Relaxed structures: ZnS0.6875Te0.3125/Ge on GaAs(110)

Each layer is strained to the substrate's lattice, and an alloy is one quasirandom cell.

A superlattice of the two layers (Ge64S22Te10Zn32), relaxed in r2SCAN:
128
Lattice="7.9917 0 0 0 11.302 0 0 0 31.7263" pbc="T T T"
Zn 4.005 5.504 0.892
Zn 0.185 0.001 0.99
S 2.002 4.144 0.989
S 5.997 4.134 1.017
Zn 0.003 5.529 0.968
S 2.01 9.737 1.033
Zn 3.837 0.031 1.073
Te 6 9.795 1.055
Zn 2.007 8.116 2.798
S 0.02 1.454 2.861
Zn 1.994 2.742 2.927
Zn 5.99 2.712 2.93
S 3.962 6.756 2.88
Zn 5.976 7.961 2.911
S 3.971 1.434 3.005
S 0.024 6.768 2.99
Zn 7.979 0.045 4.672
Zn 3.975 5.356 4.732
S 1.993 4.105 4.845
Te 1.997 9.762 4.819
Te 5.967 9.761 4.808
S 5.992 4.107 4.855
Zn 0.022 5.438 4.926
Zn 3.973 0.15 4.962
Zn 6.193 8.183 6.841
Te 0.012 1.389 6.875
S 3.967 1.433 6.929
Zn 5.855 2.849 6.871
Zn 2.122 2.881 6.856
S 0.053 6.783 6.903
Te 3.981 6.829 6.864
Zn 1.849 8.337 6.986
Zn 0.007 5.422 8.845
Zn 3.858 11.289 8.838
S 1.999 4.112 8.858
S 6 4.111 8.852
Te 5.986 9.746 8.876
S 2.006 9.751 8.856
Zn 4.005 5.338 8.966
Zn 0.148 11.176 8.989
Zn 2.014 8.151 10.625
S 0.02 1.433 10.741
Zn 5.997 2.7 10.729
S 3.97 1.412 10.751
Zn 1.991 2.732 10.759
S 0.026 6.787 10.769
S 3.961 6.783 10.78
Zn 5.973 8.004 10.795
Zn 7.969 0.009 12.549
S 5.988 4.099 12.637
Zn 3.979 5.346 12.619
Zn 3.978 0.105 12.718
S 1.993 4.093 12.672
Zn 0.01 5.423 12.72
Te 1.992 9.744 12.657
Te 5.97 9.733 12.732
S 3.991 1.399 14.697
Te 7.983 1.455 14.719
Zn 2.168 2.935 14.734
Zn 5.811 2.946 14.713
S -0.001 6.84 14.707
Te 3.994 6.935 14.723
Zn 1.8 8.388 14.876
Zn 6.194 8.371 14.931
Ge 3.993 0.048 16.734
Ge 2.021 4.289 16.708
Ge 5.963 4.29 16.699
Ge 1.97 9.933 16.695
Ge 6.014 9.931 16.718
Ge 7.989 5.673 16.798
Ge 7.987 0.026 16.944
Ge 3.991 5.663 17.013
Ge 3.995 1.561 18.702
Ge 7.988 7.251 18.709
Ge 7.99 1.571 18.82
Ge 1.989 2.971 18.76
Ge 6 2.975 18.758
Ge 3.994 7.263 18.832
Ge 2.003 8.669 18.787
Ge 5.984 8.67 18.799
Ge 3.995 0.149 20.73
Ge 0.001 5.801 20.71
Ge -0.001 0.148 20.803
Ge 1.999 4.382 20.759
Ge 5.991 4.384 20.764
Ge 3.994 5.798 20.784
Ge 1.995 10.042 20.801
Ge 5.995 10.043 20.801
Ge 3.995 1.574 22.736
Ge 0.003 7.204 22.732
Ge 0.003 1.575 22.78
Ge 1.997 2.987 22.77
Ge 5.996 2.985 22.778
Ge 3.995 7.205 22.777
Ge 2 8.621 22.79
Ge 5.993 8.614 22.772
Ge 3.999 0.153 24.741
Ge 0.004 5.801 24.744
Ge 5.997 10.043 24.746
Ge 0.002 0.15 24.761
Ge 2.001 4.386 24.777
Ge 5.995 4.389 24.787
Ge 3.997 5.798 24.767
Ge 2 10.04 24.785
Ge 4.006 7.22 26.745
Ge 7.99 7.218 26.741
Ge 5.996 8.641 26.736
Ge 4.004 1.551 26.757
Ge 7.99 1.554 26.756
Ge 2.001 2.955 26.77
Ge 5.998 2.972 26.795
Ge 2.003 8.627 26.79
Ge 2.003 4.41 28.74
Ge 0.013 5.814 28.743
Ge 3.993 5.813 28.729
Ge 6 10.055 28.726
Ge 0.004 0.176 28.765
Ge 4.002 0.175 28.786
Ge 5.998 4.397 28.802
Ge 2.002 10.063 28.789
Ge 6 8.44 30.547
Ge 2.001 2.912 30.676
Ge 5.999 2.853 30.74
Ge 2.003 8.519 30.7
Ge 0.038 1.472 30.835
Ge 0.015 7.075 30.831
Ge 3.991 7.077 30.8
Ge 3.966 1.474 30.872
